Relaxed structures from a DFT study of anatase TiO2 with 2 Al for Ti and 2 interstitial H in 8 formula units; lowest arrangement found, stress-free

They can include metastable forms, forms that only their symmetry keeps from distorting, and reference structures, such as a clean host or a free molecule. Many lattices were held, and may come from another functional. Learned potentials proposed many of the starting structures, and made any amorphous part.

A crystal, started in the anatase structure (AlTi3HO8), loosely relaxed in PBEsol with the lattice free:
{"group": "P-1", "cell": {"a": 5.326, "b": 5.349, "c": 9.392, "alpha": 89.82, "beta": 89.61, "gamma": 88.78}, "sites": [["Al", "2i", 0.1349, 0.6263, 0.6268], ["H", "2i", 0.2911, 0.4636, 0.3981], ["O", "2i", 0.1108, 0.1162, 0.3421], ["O", "2i", 0.1184, 0.133, 0.9173], ["O", "2i", 0.1315, 0.6319, 0.8279], ["O", "2i", 0.151, 0.5851, 0.4139], ["O", "2i", 0.367, 0.3831, 0.0856], ["O", "2i", 0.3691, 0.3704, 0.663], ["O", "2i", 0.3817, 0.8588, 0.5824], ["O", "2i", 0.3822, 0.8855, 0.1663], ["Ti", "2i", 0.1168, 0.126, 0.1241], ["Ti", "2i", 0.3747, 0.3804, 0.8749], ["Ti", "2i", 0.3899, 0.9017, 0.3712]]}

A crystal, started in the anatase structure (AlTi3HO8), loosely relaxed in PBEsol with the lattice free:
{"group": "C2", "cell": {"a": 7.634, "b": 7.463, "c": 9.389, "beta": 90.28}, "sites": [["Al", "4c", 0.1312, 0.1213, 0.8731], ["H", "4c", 0.1272, 0.2826, 0.0998], ["O", "4c", 0.1152, 0.6224, 0.6658], ["O", "4c", 0.119, 0.8747, 0.841], ["O", "4c", 0.1201, 0.151, 0.087], ["O", "4c", 0.1247, 0.881, 0.4171], ["O", "4c", 0.125, 0.3642, 0.4147], ["O", "4c", 0.1302, 0.6091, 0.0822], ["O", "4c", 0.1323, 0.1227, 0.6719], ["O", "4c", 0.1352, 0.371, 0.8382], ["Ti", "4c", 0.1034, 0.6186, 0.8707], ["Ti", "4c", 0.1257, 0.8765, 0.626], ["Ti", "4c", 0.1292, 0.3689, 0.6228]]}

A crystal, started in the anatase structure (2 Al, 2 H, 16 O and 6 Ti atoms), loosely relaxed in PBEsol with the lattice free:
26
Lattice="3.7408 3.8129 0.0083 3.7349 -3.8071 -0.0027 -0.007 -0.0137 -9.3931" pbc="T T T"
Al 3.742 0.041 -9.386
H 2.49 -1.922 -9.138
O 3.473 -1.896 -9.029
O 3.837 1.883 -8.997
O 3.676 -0.04 -7.463
O 0.269 0.058 -7.357
H 1.246 -0.005 -7.21
Al 3.729 -1.845 -7.021
Ti 3.726 1.723 -7.005
O 1.894 -1.945 -6.683
O 5.61 -1.809 -6.72
O 3.754 -1.861 -5.13
O 3.746 1.852 -5.075
Ti 1.905 -1.887 -4.7
Ti 5.59 -1.86 -4.696
O 1.857 0.009 -4.316
O 5.641 0.019 -4.288
O 1.934 -1.895 -2.711
O 5.553 -1.891 -2.74
Ti 1.91 0.032 -2.36
Ti 5.576 0.024 -2.338
O 3.745 0.053 -1.9
O 3.748 3.734 -1.95
O 5.597 -0.046 -0.311
O 1.88 0.107 -0.343
Ti 3.761 3.668 -0.07

A crystal, started in the anatase structure (2 Al, 2 H, 16 O and 6 Ti atoms), loosely relaxed in PBEsol with the lattice free:
26
Lattice="3.8054 3.7296 0.0094 3.8189 -3.7431 -0.0096 0.0003 -0.0238 -9.3853" pbc="T T T"
Al 3.755 -0.04 -9.357
Ti 0.19 -0.051 -9.343
O 3.899 -1.886 -9.061
O 3.695 1.823 -9.016
O 3.778 -0.04 -7.467
O 0.07 -0.033 -7.416
Ti 3.801 -1.88 -7.053
Ti 3.795 1.801 -7.021
O 5.715 1.795 -6.659
O 5.721 -1.889 -6.63
O 3.81 -1.845 -5.082
O 3.814 1.762 -5.047
Ti 1.901 -1.875 -4.683
Ti 1.87 1.792 -4.7
O 5.815 -0.06 -4.291
O 1.86 -0.03 -4.243
O 1.945 -1.905 -2.705
O 5.629 -1.932 -2.635
Ti 5.877 -0.106 -2.411
Al 1.865 -0.078 -2.335
H 3.844 1.155 -2.12
O 3.786 0.176 -1.986
O 3.828 3.59 -1.94
O 1.952 -0.161 -0.412
O 5.678 0.242 -0.307
H 5.737 1.227 -0.209

A crystal, started in the anatase structure (2 Al, 2 H, 16 O and 6 Ti atoms), loosely relaxed in PBEsol with the lattice free:
26
Lattice="3.7376 3.7753 0.0121 3.7578 -3.7955 -0.0134 0.0016 -0.0318 -9.4229" pbc="T T T"
Al 0.051 -0.033 -9.376
Ti 3.755 0.134 -9.35
H 5.096 -1.898 -9.172
O 4.115 -1.954 -9.048
O 3.595 1.925 -9.044
O 3.729 -0.04 -7.452
O 0.12 -0.003 -7.442
Al 3.853 -1.897 -7.06
H 5.661 0.622 -6.971
Ti 3.672 1.97 -7.038
O 5.719 1.602 -6.837
O 5.642 -1.827 -6.666
O 3.774 -1.849 -5.148
O 3.823 1.917 -5.116
Ti 5.651 -1.882 -4.655
Ti 1.967 -1.882 -4.602
O 1.905 0.024 -4.292
O 5.689 -0.004 -4.274
O 1.962 -1.885 -2.729
O 5.645 -1.893 -2.69
Ti 1.908 0.007 -2.276
Ti 5.683 -0.011 -2.248
O 0.05 -0.004 -1.867
O 3.795 0.035 -1.921
O 1.916 -0.128 -0.321
O 5.683 0.134 -0.293

A crystal, started in the anatase structure (AlTi3HO8), relaxed in PBEsol with the lattice free:
{"group": "P2_1", "cell": {"a": 5.241, "b": 5.249, "c": 9.637, "beta": 90.4}, "sites": [["Al", "2a", 0.2645, 0.2534, 0], ["H", "2a", 0.2026, 0.7963, 0.0297], ["O", "2a", 0.0004, 0.5122, 0.5484], ["O", "2a", 0.0653, 0.9311, 0.0264], ["O", "2a", 0.2398, 0.7497, 0.2971], ["O", "2a", 0.2472, 0.2466, 0.1953], ["O", "2a", 0.253, 0.7656, 0.7112], ["O", "2a", 0.2564, 0.2684, 0.8046], ["O", "2a", 0.4433, 0.5553, 0.0374], ["O", "2a", 0.4982, 0.0133, 0.545], ["Ti", "2a", 0.0041, 0.5091, 0.7483], ["Ti", "2a", 0.2555, 0.7612, 0.5021], ["Ti", "2a", 0.4906, 0.5141, 0.2408]]}

A crystal, started in the anatase structure (AlTi3HO8), relaxed in r2SCAN+rVV10 with the lattice free:
{"group": "P2_1", "cell": {"a": 5.254, "b": 5.265, "c": 9.572, "beta": 90.41}, "sites": [["Al", "2a", 0.2665, 0.2536, 0.9999], ["H", "2a", 0.1934, 0.8053, 0.0263], ["O", "2a", 0.0005, 0.5112, 0.5475], ["O", "2a", 0.0592, 0.9361, 0.0238], ["O", "2a", 0.2395, 0.7482, 0.2956], ["O", "2a", 0.2486, 0.2442, 0.1954], ["O", "2a", 0.2512, 0.7664, 0.7121], ["O", "2a", 0.2568, 0.2693, 0.8043], ["O", "2a", 0.4506, 0.548, 0.0366], ["O", "2a", 0.4987, 0.0119, 0.5437], ["Ti", "2a", 0.0041, 0.5086, 0.748], ["Ti", "2a", 0.256, 0.7604, 0.5019], ["Ti", "2a", 0.4909, 0.5132, 0.24]]}

A crystal, started in the anatase structure (AlTi3HO8), relaxed in LDA with the lattice free:
{"group": "P2_1", "cell": {"a": 5.194, "b": 5.201, "c": 9.56, "beta": 90.31}, "sites": [["Al", "2a", 0.2633, 0.2537, 0], ["H", "2a", 0.2085, 0.7908, 0.0302], ["O", "2a", 0.0003, 0.5133, 0.5484], ["O", "2a", 0.0682, 0.9289, 0.0271], ["O", "2a", 0.2383, 0.7494, 0.2971], ["O", "2a", 0.2475, 0.2474, 0.1952], ["O", "2a", 0.2536, 0.7646, 0.7116], ["O", "2a", 0.2568, 0.2673, 0.8048], ["O", "2a", 0.4388, 0.5602, 0.0366], ["O", "2a", 0.4969, 0.0158, 0.5458], ["Ti", "2a", 0.004, 0.5086, 0.7495], ["Ti", "2a", 0.2544, 0.7623, 0.5023], ["Ti", "2a", 0.4904, 0.5141, 0.2412]]}
